Relaxed structures: Fm-3m Fe3Si(110) on Im-3m Li(110)

3 cells of Fe3Si(110) on 8 of Li(110), with [1-1-2] along [001]; the film is strained by +1.1% and +1.1% in the plane and −1.3% along its normal. The learned potential PET-MAD placed the film on the substrate, for up to three pairs of terminations. DFT then relaxed up to 6 Å on each side of the interface, with the rest of the substrate held and the rest of the film rigid, and the same atoms of each slab alone.

The interface (54 Fe, 40 Li and 18 Si atoms), relaxed in r2SCAN+rVV10:
112
Lattice="4.0113 5.6728 0 -8.0226 5.6728 0 0 0 35.84" pbc="T T F"
Li -0.009 0.017 6.989
Li -4.02 2.853 6.989
Li -1.012 2.853 6.989
Li 1.997 2.853 6.989
Li -5.023 5.69 6.989
Li -2.014 5.69 6.989
Li 0.994 5.69 6.989
Li -3.017 8.526 6.989
Li -2.001 1.421 9.35
Li -6.012 4.258 9.35
Li -3.004 4.258 9.35
Li 0.005 4.258 9.35
Li -7.015 7.094 9.35
Li -4.006 7.094 9.35
Li -0.998 7.094 9.35
Li -5.009 9.931 9.35
Li 0 0 11.765
Li -4.011 2.836 11.765
Li -1.003 2.836 11.765
Li 2.006 2.836 11.765
Li -5.014 5.673 11.765
Li -2.006 5.673 11.765
Li 1.003 5.673 11.765
Li -3.008 8.509 11.765
Li 0.02 4.232 14.226
Li -6.991 7.091 14.21
Li -3.97 7.099 14.229
Li -0.958 7.08 14.246
Li -4.982 9.906 14.199
Li -2.997 4.247 14.262
Li -5.975 4.262 14.254
Li 2.022 7.061 14.264
Li -7.949 5.634 16.731
Li -5.905 8.469 16.727
Li -0.889 2.733 16.756
Li -3.923 2.781 16.795
Li 1.104 5.543 16.753
Li -1.891 5.648 16.766
Li -4.925 5.704 16.758
Li -2.91 8.556 16.758
Fe -1.877 1.391 18.943
Fe -5.829 4.198 18.945
Fe 0.804 2.353 18.972
Fe -3.295 5.131 18.952
Fe -0.419 6.156 18.95
Fe -4.529 8.915 18.968
Fe -1.188 3.809 19.166
Si 1.538 4.668 19.161
Fe -7.862 5.63 19.212
Si -5.255 6.603 19.167
Fe -2.517 7.474 19.165
Si -3.844 2.804 19.261
Si -0.507 1.867 21.025
Si -1.854 5.639 21.003
Fe -5.866 8.473 21.045
Si -3.195 9.405 21.024
Fe -2.494 3.292 21.104
Fe 0.159 4.234 21.082
Fe -4.534 4.678 21.054
Fe 2.832 5.176 21.102
Fe -6.536 6.095 21.107
Fe 0.836 6.598 21.051
Fe -3.866 7.044 21.082
Fe -1.203 7.985 21.099
Fe -1.839 1.389 23.031
Fe 0.822 2.329 23.024
Si -3.856 2.802 23.037
Fe -5.875 4.214 23.03
Si 1.489 4.699 23.044
Fe -3.176 5.165 23.017
Fe -0.524 6.112 23.015
Si -5.19 6.577 23.046
Fe -4.525 8.947 23.021
Fe -1.172 3.751 23.056
Fe -7.869 5.637 23.061
Fe -2.529 7.526 23.054
Si -0.513 1.856 25.009
Fe -2.519 3.274 25.009
Fe 0.155 4.22 25.009
Fe -4.525 4.692 25.009
Fe 2.829 5.165 25.009
Si -1.851 5.638 25.009
Fe -6.53 6.111 25.009
Fe 0.824 6.583 25.009
Fe -3.856 7.056 25.009
Fe -1.182 8.002 25.009
Fe -5.862 8.474 25.009
Si -3.188 9.42 25.009
Fe -1.851 1.383 26.967
Fe 0.824 2.329 26.967
Si -3.856 2.802 26.967
Fe -1.182 3.747 26.967
Fe -5.862 4.22 26.967
Si 1.492 4.692 26.967
Fe -3.188 5.165 26.967
Fe -7.867 5.638 26.967
Fe -0.513 6.111 26.967
Si -5.193 6.583 26.967
Fe -2.519 7.529 26.967
Fe -4.525 8.947 26.967
Si -0.513 1.856 28.925
Fe -2.519 3.274 28.925
Fe 0.155 4.22 28.925
Fe -4.525 4.692 28.925
Fe 2.829 5.165 28.925
Si -1.851 5.638 28.925
Fe -6.53 6.111 28.925
Fe 0.824 6.583 28.925
Fe -3.856 7.056 28.925
Fe -1.182 8.002 28.925
Fe -5.862 8.474 28.925
Si -3.188 9.42 28.925

The strained slab of Fm-3m Fe3Si(110) alone (54 Fe and 18 Si atoms), relaxed in r2SCAN+rVV10:
72
Lattice="4.0113 5.6728 0 -8.0226 5.6728 0 0 0 23.04" pbc="T T F"
Fe -1.866 1.38 6.511
Fe 0.854 2.348 6.511
Fe -5.832 4.239 6.511
Fe -3.203 5.161 6.511
Fe -0.483 6.129 6.511
Fe -4.54 8.943 6.511
Si -3.849 2.809 6.588
Fe -1.175 3.755 6.648
Si 1.499 4.7 6.588
Fe -7.86 5.646 6.648
Si -5.186 6.591 6.588
Fe -2.512 7.537 6.648
Fe -2.508 3.288 8.548
Fe 0.16 4.218 8.548
Fe 2.84 5.179 8.548
Fe -6.525 6.109 8.548
Fe -3.846 7.07 8.548
Fe -1.177 8 8.548
Si -0.506 1.863 8.556
Fe -4.517 4.699 8.554
Si -1.843 5.644 8.556
Fe 0.832 6.59 8.554
Fe -5.854 8.481 8.554
Si -3.18 9.426 8.556
Fe -1.836 1.386 10.531
Fe 0.827 2.335 10.531
Si -3.847 2.806 10.511
Fe -1.173 3.752 10.53
Fe -5.859 4.226 10.531
Si 1.501 4.697 10.511
Fe -3.173 5.168 10.531
Fe -7.859 5.643 10.53
Fe -0.51 6.117 10.531
Si -5.184 6.588 10.511
Fe -2.51 7.534 10.53
Fe -4.511 8.95 10.531
Si -0.504 1.858 12.499
Fe -2.51 3.277 12.499
Fe 0.165 4.222 12.499
Fe -4.515 4.695 12.499
Fe 2.839 5.168 12.499
Si -1.841 5.64 12.499
Fe -6.521 6.113 12.499
Fe 0.833 6.586 12.499
Fe -3.847 7.059 12.499
Fe -1.172 8.004 12.499
Fe -5.852 8.477 12.499
Si -3.178 9.422 12.499
Fe -1.841 1.386 14.457
Fe 0.833 2.331 14.457
Si -3.847 2.804 14.457
Fe -1.172 3.749 14.457
Fe -5.852 4.222 14.457
Si 1.502 4.695 14.457
Fe -3.178 5.168 14.457
Fe -7.858 5.64 14.457
Fe -0.504 6.113 14.457
Si -5.184 6.586 14.457
Fe -2.51 7.531 14.457
Fe -4.515 8.949 14.457
Si -0.504 1.858 16.415
Fe -2.51 3.277 16.415
Fe 0.165 4.222 16.415
Fe -4.515 4.695 16.415
Fe 2.839 5.168 16.415
Si -1.841 5.64 16.415
Fe -6.521 6.113 16.415
Fe 0.833 6.586 16.415
Fe -3.847 7.059 16.415
Fe -1.172 8.004 16.415
Fe -5.852 8.477 16.415
Si -3.178 9.422 16.415
